Relaxed surfaces of YPd4Au7 (P-1)

Miller indices refer to the conventional cell with roughly a = 5.9 Å, b = 6.5 Å, c = 6.6 Å, alpha = 72.5°, beta = 63.7°, gamma = 77.0°. A slab's termination, or an adsorbate's site, needn't be the most stable one. Unless it was free, the lattice is the bulk crystal's, which may come from another functional.

A (2-11) slab (35 Au, 20 Pd and 5 Y atoms), relaxed in r2SCAN:
60
Lattice="8.7225 0 0 2.7661 10.0347 0 0 0 24.7999" pbc="T T F"
Au 5.773 5.074 7.541
Y 8.719 0.04 7.592
Au 2.969 0.098 7.663
Au 5.82 0.119 7.677
Au 7.224 2.622 7.684
Au 1.554 2.655 7.717
Pd 8.691 5.005 7.708
Au 10.042 7.473 7.706
Au 4.351 7.565 7.678
Pd 7.216 7.627 7.705
Pd 4.358 2.574 7.817
Pd 2.931 5.146 7.805
Y 7.245 5.891 9.927
Au 1.488 0.861 10.021
Pd 7.374 0.914 9.991
Pd 2.837 8.422 9.992
Au 5.748 8.433 10.045
Au 8.737 8.506 10.04
Pd 4.391 0.856 10.086
Au 5.77 3.305 10.11
Pd 2.936 3.401 10.115
Au 8.759 3.372 10.054
Au 4.325 5.904 10.095
Au 10.199 5.885 10.079
Y 2.974 1.699 12.4
Au 5.926 1.686 12.424
Au 8.745 1.712 12.376
Au 1.449 4.226 12.429
Pd 7.286 4.205 12.404
Au 4.462 4.31 12.449
Pd 2.861 6.686 12.441
Pd 5.854 6.746 12.359
Au 8.719 6.716 12.4
Au 4.253 9.122 12.351
Au 7.266 9.206 12.371
Pd 10.152 9.228 12.396
Au 5.913 0.025 14.746
Au 0.179 0.092 14.689
Pd 1.558 2.542 14.714
Au 4.39 7.528 14.705
Au 7.239 7.547 14.721
Pd 5.779 10.031 14.685
Au 4.461 2.537 14.779
Pd 7.298 2.484 14.809
Au 8.701 4.926 14.76
Au 2.968 4.999 14.755
Pd 5.878 5.01 14.808
Y 10.192 7.541 14.873
Pd 1.591 0.824 16.982
Pd 5.784 8.286 16.995
Au 4.395 0.743 17.083
Au 7.447 0.776 17.116
Au 2.98 3.3 17.137
Au 8.852 3.279 17.123
Pd 10.222 5.806 17.094
Au 4.364 5.867 17.122
Au 7.395 5.959 17.094
Pd 8.747 8.427 17.092
Y 5.953 3.358 17.208
Au 2.942 8.358 17.259

A (01-2) slab (35 Au, 20 Pd and 5 Y atoms), relaxed in r2SCAN:
60
Lattice="5.8385 0 0 0.0423 14.9343 0 0 0 24.8555" pbc="T T F"
Au 0.031 9.975 7.533
Au 1.484 7.438 7.581
Y 5.851 14.914 7.597
Au 4.306 2.572 7.689
Au 5.82 4.972 7.688
Au 4.424 7.464 7.699
Pd 2.968 9.877 7.695
Au 2.951 14.92 7.663
Pd 1.42 2.47 7.778
Pd 2.928 5.041 7.816
Au 1.583 12.333 7.765
Pd 4.451 12.447 7.839
Y 1.495 9.165 9.942
Au 2.941 1.662 10.049
Au 1.442 4.21 10.037
Au 4.423 9.179 10.021
Au 0.037 1.684 10.083
Pd 4.417 4.122 10.102
Au 3.03 6.591 10.106
Pd 0.045 6.673 10.072
Pd 2.982 11.679 10.124
Au 5.838 11.741 10.119
Au 1.519 14.135 10.101
Pd 4.474 14.201 10.056
Au 4.504 0.806 12.435
Pd 1.52 0.883 12.422
Au 0.057 3.393 12.428
Y 2.977 3.393 12.428
Pd 4.433 5.904 12.434
Au 1.449 5.98 12.421
Pd 0.05 8.43 12.356
Au 2.985 8.362 12.421
Au 4.45 10.846 12.434
Au 1.546 10.875 12.421
Au 3.01 13.359 12.435
Pd 0.107 13.291 12.5
Au 2.923 0.196 14.75
Au 0.157 9.979 14.737
Pd 3.013 10.042 14.731
Pd 0.07 0.114 14.784
Au 4.512 2.577 14.818
Pd 1.536 2.664 14.754
Au 0.078 5.103 14.773
Au 3.013 5.125 14.806
Pd 1.521 7.52 14.8
Au 4.476 7.586 14.755
Au 1.572 12.542 14.834
Y 4.501 12.556 14.914
Pd 3.025 1.746 17.039
Pd 1.545 9.274 17.016
Pd 4.533 4.316 17.077
Au 4.412 9.388 17.091
Au 0.133 1.814 17.168
Au 1.647 4.215 17.166
Au 3.045 6.801 17.192
Pd 3.028 11.844 17.161
Au 1.571 14.257 17.157
Y 0.145 6.806 17.259
Au 0.126 11.746 17.323
Au 4.512 14.283 17.274

A (221) slab (35 Au, 20 Pd and 5 Y atoms), relaxed in r2SCAN:
60
Lattice="7.6183 0 0 2.2496 11.4505 0 0 0 25.0044" pbc="T T F"
Y 0.892 1.159 7.564
Au 6.85 5.9 7.637
Au 7.411 8.847 7.626
Au 2.01 6.887 7.657
Au 1.441 4.066 7.781
Au 4.142 4.994 7.802
Au 2.506 9.688 7.807
Pd 5.754 0.199 7.89
Pd 3.574 2.133 7.915
Pd 6.344 3.077 7.897
Au 4.758 7.856 7.888
Pd 5.193 10.675 7.856
Y 7.956 7.217 10.013
Au 4.057 0.479 10.106
Au 6.872 1.478 10.119
Pd 2.457 5.304 10.141
Au 3.615 11.031 10.145
Au 1.961 2.454 10.215
Au 4.646 3.451 10.151
Au 7.394 4.319 10.176
Pd 5.226 6.257 10.159
Pd 3.071 8.161 10.174
Pd 5.816 9.116 10.182
Au 8.523 10.093 10.177
Au 3.557 6.549 12.442
Pd 2.448 0.848 12.492
Y 5.187 1.799 12.502
Pd 7.925 2.75 12.513
Pd 3.041 3.721 12.517
Au 5.765 4.697 12.501
Au 8.489 5.61 12.514
Au 6.311 7.524 12.502
Au 4.134 9.438 12.49
Au 6.858 10.351 12.503
Pd 9.582 11.327 12.487
Au 9.065 8.5 12.563
Au 0.794 1.143 14.789
Au 4.099 4.955 14.827
Pd 6.806 5.932 14.822
Pd 1.934 6.887 14.83
Pd 7.396 8.791 14.845
Au 5.229 10.729 14.828
Au 5.727 0.146 14.853
Au 3.501 2.119 14.886
Au 6.316 3.119 14.898
Au 1.39 4.017 14.86
Pd 2.547 9.744 14.863
Y 4.667 7.831 14.992
Pd 4.029 0.52 17.107
Pd 6.799 1.465 17.089
Pd 4.619 3.399 17.115
Pd 7.43 4.373 17.148
Au 7.865 7.192 17.117
Au 2.499 5.361 17.197
Au 8.481 10.054 17.203
Au 3.564 10.982 17.224
Au 2.994 8.161 17.347
Y 1.863 2.439 17.44
Au 5.212 6.201 17.378
Au 5.772 9.148 17.367

A (011) slab (21 Au, 12 Pd and 3 Y atoms), relaxed in r2SCAN with the first 12 atoms held:
36
Lattice="5.8385 0 0 -1.3946 7.5056 0 0 0 27.2473" pbc="T T F"
Au 1.41 0.652 12.427
Y 4.329 0.652 12.427
Pd 2.882 3.132 12.372
Au -0.014 3.182 12.424
Au 1.439 5.626 12.43
Pd 4.381 5.677 12.482
Au 4.277 3.892 14.7
Pd 2.869 1.448 14.799
Pd 1.418 3.934 14.777
Au 2.899 6.418 14.811
Au -0.007 6.469 14.764
Au 0.01 1.489 14.875
Y 1.379 4.058 7.615
Au -0.06 1.486 7.686
Au 4.315 4.03 7.653
Pd -0.038 6.494 7.735
Au 2.922 6.545 7.721
Pd 2.869 1.534 7.805
Au 4.362 2.381 10.037
Au 1.386 7.297 10.014
Au 1.429 2.355 10.064
Pd 0.013 4.841 10.063
Au 2.955 4.883 10.149
Pd 4.381 7.335 10.106
Au 4.273 2.239 17.128
Au 2.854 4.73 17.145
Pd 4.339 7.242 17.097
Au 1.431 7.278 17.103
Pd 1.374 2.283 17.199
Y -0.062 4.749 17.211
Au 1.293 0.509 19.415
Pd 4.229 0.567 19.353
Pd 4.298 5.555 19.446
Au 2.813 3.063 19.523
Au -0.118 3.035 19.608
Au 1.39 5.574 19.615

A (111) slab (42 Au, 24 Pd and 6 Y atoms), relaxed in r2SCAN:
72
Lattice="7.6183 0 0 -2.0187 11.8426 0 0 0 29.0607" pbc="T T F"
Au 1.267 0.846 7.774
Au 4.377 11.633 8.33
Au 1.784 5.775 8.354
Au 1.863 10.557 8.409
Au -0.764 4.645 8.457
Au 4.123 4.197 8.83
Au -0.834 10.016 8.813
Pd 1.459 3.148 9.205
Pd 4.091 9.033 9.271
Y 3.509 1.331 9.62
Pd 6.167 2.251 9.61
Y 6.168 7.22 9.574
Pd 1.255 8.168 9.637
Pd 0.636 0.54 10.415
Pd 3.488 6.5 10.383
Pd 0.702 5.569 10.812
Pd 3.448 11.455 10.858
Au 0.764 10.614 11.147
Au 5.634 4.693 11.158
Au 2.931 3.805 11.491
Au 5.671 9.696 11.478
Au 0.225 2.946 11.782
Au 2.951 8.844 11.825
Au 5.028 2.037 12.209
Au 0.152 7.96 12.208
Au 2.303 1.179 12.665
Au 5.08 7.098 12.666
Au 7.226 0.253 12.992
Au 2.402 6.175 13.009
Au -0.327 5.382 13.395
Au 2.438 11.291 13.427
Pd 4.584 4.458 13.763
Pd -0.275 10.372 13.753
Pd 1.853 3.561 14.133
Pd 4.604 9.478 14.141
Y 6.738 2.71 14.515
Y 1.844 8.615 14.545
Pd 3.978 1.847 14.919
Pd -0.89 7.765 14.927
Pd 1.238 0.954 15.308
Pd 3.998 6.867 15.298
Au 6.144 0.035 15.634
Au 1.29 5.944 15.665
Au 6.18 5.151 16.051
Au 1.356 11.073 16.069
Au 3.502 4.227 16.394
Au -1.34 10.146 16.396
Au 0.811 3.365 16.853
Au 3.554 9.288 16.852
Au 5.631 2.481 17.236
Au 0.739 8.379 17.278
Au 2.911 1.63 17.582
Au 5.65 7.52 17.57
Au 0.2 0.711 17.914
Au 2.947 6.632 17.903
Pd 0.261 5.756 18.249
Pd 3.115 11.712 18.203
Pd 0.327 10.785 18.646
Pd 5.093 4.825 18.677
Pd -0.292 3.157 19.423
Y 5.073 9.994 19.441
Y 2.413 4.105 19.486
Pd 2.415 9.074 19.451
Pd 4.49 2.292 19.79
Pd -0.496 8.177 19.856
Au 1.798 1.309 20.248
Au 4.459 7.128 20.231
Au 1.727 6.68 20.603
Au 6.718 0.769 20.652
Au -0.821 5.55 20.707
Au 2.186 11.535 20.73
Au -0.304 10.48 21.287
